Relaxed point defects in Ca3PbO (P63/mmc)

Each is one defect in a periodic cell, named by the atoms that it adds and removes. Nearby atoms may have rearranged, and its site needn't be the most stable one. Unless it was free, the lattice is the bulk crystal's, which may come from another functional.

One interstitial H atom (Ca36HO12Pb12, charge +1), loosely relaxed in r2SCAN:
61
Lattice="0 0 11.4786 10.3119 5.9536 0 0 11.9071 0" pbc="T T T"
Ca 0.003 1.853 1.417
Ca 1.826 5.034 1.41
Ca 5.097 5.018 1.439
Ca 3.472 7.856 1.421
Ca 1.637 10.922 1.419
Ca 5.226 10.97 1.434
Ca 8.497 10.986 1.416
Ca 6.842 13.81 1.423
Pb 10.307 13.868 1.427
Ca 8.684 16.875 1.416
Pb 3.398 1.993 1.452
Pb 6.909 7.952 1.453
O 10.31 17.782 2.849
O 3.462 5.97 2.863
O 6.853 11.923 2.865
H 0.004 2.377 3.79
Ca 3.496 4.086 4.305
Ca 8.647 6.814 4.285
Ca 5.109 6.909 4.307
Ca 1.875 6.979 4.289
Pb 3.45 9.915 4.307
Ca 0.002 9.986 4.288
Ca 6.823 10.039 4.304
Ca 1.666 12.768 4.29
Ca 5.201 12.864 4.305
Ca 8.432 12.934 4.29
Pb 6.877 15.872 4.308
Pb 0.007 4.229 4.411
O 0.002 0.001 5.732
O 3.458 5.962 5.74
O 6.855 11.915 5.738
Pb 3.413 1.985 7.14
Pb 6.89 7.941 7.139
Pb 10.307 13.834 7.098
Ca 0.002 1.873 7.207
Ca 1.839 5 7.207
Ca 5.1 5.009 7.172
Ca 3.461 7.845 7.179
Ca 1.648 10.947 7.164
Ca 5.225 10.962 7.174
Ca 8.486 10.953 7.206
Ca 6.854 13.8 7.178
Ca 8.676 16.902 7.163
O 3.459 5.953 8.613
O 0.001 11.878 8.601
O 6.856 11.906 8.611
Ca 3.452 4.056 10.047
Ca 1.806 6.9 10.04
Ca 5.09 6.895 10.036
Ca 8.667 6.886 10.037
Pb 3.441 9.914 10.04
Ca 0.004 9.998 10.033
Ca 6.863 10.009 10.047
Ca 1.641 12.838 10.041
Ca 5.218 12.847 10.036
Ca 8.502 12.85 10.043
Pb 6.885 15.866 10.04
Pb 0.006 3.966 10.07
O 3.46 5.962 11.474
O 0.001 11.884 11.463
O 6.857 11.914 11.474

One interstitial H atom (Ca36HO12Pb12, charge -1), loosely relaxed in r2SCAN:
61
Lattice="0 0 11.4786 10.3119 5.9536 0 0 11.9071 0" pbc="T T T"
Pb 3.432 1.983 1.408
Ca 1.818 5.003 1.417
Ca 5.113 4.99 1.418
Ca 8.642 4.992 1.428
Ca 3.451 7.839 1.419
Ca 10.304 7.838 1.429
Pb 0.002 7.937 1.411
Pb 6.872 7.942 1.408
Ca 1.629 10.958 1.428
Ca 5.24 10.981 1.418
Ca 8.514 10.978 1.42
Ca 6.876 13.843 1.417
H 6.885 15.856 1.42
O 0.01 0.007 2.868
O 3.428 5.963 2.861
O 6.876 11.897 2.862
Ca 1.64 0.947 4.296
Pb 0.004 3.972 4.297
Ca 3.451 4.064 4.29
Ca 1.793 6.903 4.285
Ca 5.079 6.886 4.29
Ca 8.666 6.889 4.302
Pb 3.445 9.925 4.296
Ca 6.875 10.009 4.285
Ca 5.243 12.868 4.293
Ca 8.501 12.865 4.292
Ca 10.297 15.972 4.302
Pb 6.884 3.974 4.5
O 0.007 0.005 5.729
O 3.434 5.957 5.721
O 6.875 11.901 5.721
Pb 3.407 1.969 7.144
Pb 0.025 7.923 7.148
Ca 1.811 5.008 7.157
Ca 5.097 4.997 7.158
Ca 8.661 5 7.168
Ca 3.447 7.841 7.158
Ca 10.308 7.844 7.167
Pb 6.873 7.97 7.15
Ca 1.635 10.958 7.167
Ca 5.243 10.97 7.158
Ca 8.514 10.971 7.159
Ca 6.877 13.822 7.155
O 0.006 0.005 8.602
O 3.434 5.958 8.595
O 6.876 11.905 8.595
Pb 6.878 15.874 9.842
Ca 1.641 0.949 10.033
Pb 0.006 3.97 10.035
Ca 3.452 4.063 10.019
Ca 1.795 6.904 10.025
Ca 5.081 6.887 10.022
Ca 8.668 6.89 10.029
Pb 3.442 9.922 10.035
Ca 6.875 10.015 10.025
Ca 5.243 12.867 10.02
Ca 8.502 12.865 10.024
Ca 10.3 15.972 10.029
O 0.012 0.007 11.46
O 3.428 5.961 11.455
O 6.875 11.898 11.457

One interstitial H atom (Ca36HO12Pb12, atomic moments summing to 0.4 μB), loosely relaxed in r2SCAN:
61
Lattice="0 0 11.4786 10.3119 5.9536 0 0 11.9071 0" pbc="T T T"
Ca 0.01 1.893 1.424
Pb 3.439 1.985 1.406
H 6.869 3.979 1.393
Ca 1.806 5.012 1.42
Ca 5.088 5.005 1.42
Ca 3.443 7.844 1.419
Pb -0.001 7.946 1.41
Pb 6.882 7.937 1.411
Ca 1.645 10.966 1.425
Ca 5.245 10.961 1.42
Ca 8.516 10.964 1.42
Ca 6.881 13.805 1.42
Ca 8.675 16.914 1.429
O 0.02 0.011 2.868
O 3.425 5.963 2.863
O 6.876 11.89 2.864
Ca 1.645 0.951 4.294
Pb 0.004 3.97 4.296
Ca 3.432 4.068 4.292
Ca 1.788 6.905 4.288
Ca 5.067 6.9 4.296
Ca 8.68 6.903 4.294
Pb 3.442 9.924 4.296
Ca 0.005 10.022 4.295
Ca 6.872 10.006 4.29
Ca 5.238 12.848 4.292
Ca 8.509 12.847 4.296
Pb 6.88 15.878 4.443
O 0.011 0.007 5.728
O 3.424 5.96 5.725
O 6.874 11.894 5.726
Pb 6.867 7.938 7.147
Pb 10.307 13.889 7.148
Ca 0.007 1.897 7.163
Pb 3.432 1.984 7.156
Ca 1.796 5.014 7.161
Ca 5.07 5.01 7.158
Ca 8.682 5.013 7.162
Ca 3.429 7.851 7.158
Ca 1.647 10.964 7.163
Ca 5.24 10.957 7.162
Ca 8.515 10.952 7.159
Ca 6.874 13.793 7.159
O 0.011 0.007 8.596
O 3.426 5.962 8.595
O 6.875 11.895 8.595
Pb 6.885 3.974 9.896
Ca 1.644 0.95 10.03
Pb 0.005 3.972 10.034
Ca 3.43 4.068 10.026
Ca 1.79 6.906 10.029
Ca 5.065 6.905 10.019
Ca 8.682 6.905 10.028
Pb 3.444 9.925 10.034
Ca 0.008 10.022 10.028
Ca 6.875 10.006 10.027
Ca 5.236 12.846 10.028
Ca 8.511 12.842 10.019
O 0.016 0.009 11.459
O 3.426 5.964 11.457
O 6.878 11.89 11.456
